Relaxed structures: K3WS4

Films of K3WS4 with (001) faces were cut to different thicknesses. Each has the bulk's composition, and bare surfaces. Indices refer to the conventional cell of the ordered crystal (I-43m). The in-plane lattice was held at the bulk's, and all atoms relaxed.

K3WS4 (I-43m), relaxed in PBEsol:
{"group": "I-43m", "cell": {"a": 7.613}, "sites": [["K", "6b", 0, 0, 0.5], ["S", "8c", 0.1695, 0.1695, 0.8305], ["W", "2a", 0, 0, 0]]}

The (001) surface of K3WS4 (I-43m), 7.6 Å film, relaxed in r2SCAN:
16
Lattice="7.6953 0 0 0 7.6953 0 0 0 19.3879" pbc="T T F"
S 2.532 2.532 6.556
S 5.163 5.163 6.556
K 0 0 7.834
K 3.848 0 7.828
K 0 3.848 7.828
W 3.848 3.848 7.776
S 5.154 2.542 9.076
S 2.542 5.154 9.076
S 1.306 1.306 10.311
S 6.389 6.389 10.311
W 0 0 11.612
K 3.848 0 11.56
K 0 3.848 11.56
K 3.848 3.848 11.554
S 6.38 1.315 12.832
S 1.315 6.38 12.832

The (001) surface of K3WS4 (I-43m), 7.6 Å film, relaxed in PBEsol:
16
Lattice="7.6133 0 0 0 7.6133 0 0 0 19.3879" pbc="T T F"
S 2.495 2.495 6.582
S 5.119 5.119 6.582
K 3.807 0 7.84
K 0 3.807 7.84
W 3.807 3.807 7.801
K 0 0 7.853
S 5.107 2.506 9.099
S 2.506 5.107 9.099
S 1.301 1.301 10.288
S 6.313 6.313 10.288
K 3.807 0 11.548
K 0 3.807 11.548
K 3.807 3.807 11.534
W 0 0 11.586
S 6.301 1.312 12.806
S 1.312 6.301 12.806

The (001) surface of K3WS4 (I-43m), 11.4 Å film, relaxed in r2SCAN:
24
Lattice="7.6953 0 0 0 7.6953 0 0 0 23.1945" pbc="T T F"
S 2.535 2.535 6.547
S 5.161 5.161 6.547
K 0 0 7.795
K 3.848 0 7.842
K 0 3.848 7.842
W 3.848 3.848 7.768
S 5.158 2.537 9.048
S 2.537 5.158 9.048
S 1.292 1.292 10.285
S 6.403 6.403 10.285
W 0 0 11.597
K 3.848 0 11.597
K 0 3.848 11.597
K 3.848 3.848 11.597
S 6.403 1.292 12.909
S 1.292 6.403 12.909
S 2.537 2.537 14.146
S 5.158 5.158 14.146
K 0 0 15.4
K 3.848 0 15.353
K 0 3.848 15.353
W 3.848 3.848 15.426
S 5.161 2.535 16.647
S 2.535 5.161 16.647

The (001) surface of K3WS4 (I-43m), 11.4 Å film, relaxed in PBEsol:
24
Lattice="7.6133 0 0 0 7.6133 0 0 0 23.1945" pbc="T T F"
S 2.498 2.498 6.593
S 5.116 5.116 6.593
K 0 0 7.839
W 3.807 3.807 7.815
K 3.807 0 7.862
K 0 3.807 7.862
S 5.115 2.498 9.088
S 2.498 5.115 9.088
S 1.287 1.287 10.288
S 6.326 6.326 10.288
W 0 0 11.597
K 3.807 0 11.597
K 0 3.807 11.597
K 3.807 3.807 11.597
S 6.326 1.287 12.906
S 1.287 6.326 12.906
S 2.498 2.498 14.107
S 5.115 5.115 14.107
K 3.807 0 15.332
K 0 3.807 15.332
K 0 0 15.355
W 3.807 3.807 15.379
S 5.116 2.498 16.601
S 2.498 5.116 16.601

The (001) surface of K3WS4 (I-43m), 15.2 Å film, relaxed in r2SCAN:
32
Lattice="7.6953 0 0 0 7.6953 0 0 0 27.0011" pbc="T T F"
S 2.534 2.534 6.527
S 5.161 5.161 6.527
W 3.848 3.848 7.747
K 0 0 7.771
K 3.848 0 7.833
K 0 3.848 7.833
S 5.156 2.54 9.031
S 2.54 5.156 9.031
S 1.29 1.29 10.265
S 6.405 6.405 10.265
W 0 0 11.579
K 3.848 0 11.597
K 0 3.848 11.597
K 3.848 3.848 11.575
S 6.399 1.297 12.87
S 1.297 6.399 12.87
S 2.551 2.551 14.131
S 5.144 5.144 14.131
K 0 0 15.426
K 3.848 0 15.404
K 0 3.848 15.404
W 3.848 3.848 15.422
S 5.138 2.558 16.737
S 2.558 5.138 16.737
S 1.308 1.308 17.97
S 6.387 6.387 17.97
K 3.848 0 19.168
K 0 3.848 19.168
K 3.848 3.848 19.23
W 0 0 19.254
S 6.382 1.313 20.474
S 1.313 6.382 20.474

The (001) surface of K3WS4 (I-43m), 15.2 Å film, relaxed in PBEsol:
32
Lattice="7.6133 0 0 0 7.6133 0 0 0 27.0011" pbc="T T F"
S 2.497 2.497 6.594
S 5.117 5.117 6.594
K 0 0 7.84
W 3.807 3.807 7.814
K 3.807 0 7.87
K 0 3.807 7.87
S 5.112 2.501 9.092
S 2.501 5.112 9.092
S 1.285 1.285 10.29
S 6.329 6.329 10.29
W 0 0 11.603
K 3.807 0 11.611
K 0 3.807 11.611
K 3.807 3.807 11.596
S 6.319 1.294 12.888
S 1.294 6.319 12.888
S 2.512 2.512 14.113
S 5.101 5.101 14.113
K 0 0 15.405
K 3.807 0 15.39
K 0 3.807 15.39
W 3.807 3.807 15.398
S 5.091 2.522 16.711
S 2.522 5.091 16.711
S 1.306 1.306 17.909
S 6.308 6.308 17.909
K 3.807 0 19.131
K 0 3.807 19.131
W 0 0 19.187
K 3.807 3.807 19.161
S 6.303 1.31 20.408
S 1.31 6.303 20.408

The (001) surface of K3WS4 (I-43m), 19.0 Å film, relaxed in r2SCAN:
40
Lattice="7.6953 0 0 0 7.6953 0 0 0 30.8078" pbc="T T F"
S 2.534 2.534 6.506
S 5.161 5.161 6.506
W 3.848 3.848 7.725
K 0 0 7.752
K 3.848 0 7.812
K 0 3.848 7.812
S 5.156 2.539 9.008
S 2.539 5.156 9.008
S 1.291 1.291 10.245
S 6.404 6.404 10.245
W 0 0 11.557
K 3.848 0 11.584
K 0 3.848 11.584
K 3.848 3.848 11.553
S 6.4 1.295 12.85
S 1.295 6.4 12.85
S 2.553 2.553 14.11
S 5.142 5.142 14.11
K 0 0 15.404
K 3.848 0 15.404
K 0 3.848 15.404
W 3.848 3.848 15.404
S 5.142 2.553 16.698
S 2.553 5.142 16.698
S 1.295 1.295 17.958
S 6.4 6.4 17.958
K 3.848 0 19.224
K 0 3.848 19.224
W 0 0 19.251
K 3.848 3.848 19.255
S 6.404 1.291 20.563
S 1.291 6.404 20.563
S 2.539 2.539 21.8
S 5.156 5.156 21.8
K 3.848 0 22.996
K 0 3.848 22.996
K 0 0 23.056
W 3.848 3.848 23.083
S 5.161 2.534 24.302
S 2.534 5.161 24.302

The (001) surface of K3WS4 (I-43m), 19.0 Å film, relaxed in PBEsol:
40
Lattice="7.6133 0 0 0 7.6133 0 0 0 30.8078" pbc="T T F"
S 2.497 2.497 6.592
S 5.116 5.116 6.592
K 0 0 7.839
W 3.807 3.807 7.813
K 3.807 0 7.869
K 0 3.807 7.869
S 5.113 2.501 9.089
S 2.501 5.113 9.089
S 1.286 1.286 10.289
S 6.327 6.327 10.289
W 0 0 11.599
K 3.807 0 11.615
K 0 3.807 11.615
K 3.807 3.807 11.596
S 6.321 1.292 12.888
S 1.292 6.321 12.888
S 2.515 2.515 14.114
S 5.098 5.098 14.114
K 0 0 15.404
K 3.807 0 15.404
K 0 3.807 15.404
W 3.807 3.807 15.404
S 5.098 2.515 16.693
S 2.515 5.098 16.693
S 1.292 1.292 17.92
S 6.321 6.321 17.92
W 0 0 19.209
K 3.807 0 19.192
K 0 3.807 19.192
K 3.807 3.807 19.212
S 6.327 1.286 20.519
S 1.286 6.327 20.519
S 2.501 2.501 21.718
S 5.113 5.113 21.718
K 3.807 0 22.939
K 0 3.807 22.939
K 0 0 22.969
W 3.807 3.807 22.995
S 5.116 2.497 24.216
S 2.497 5.116 24.216
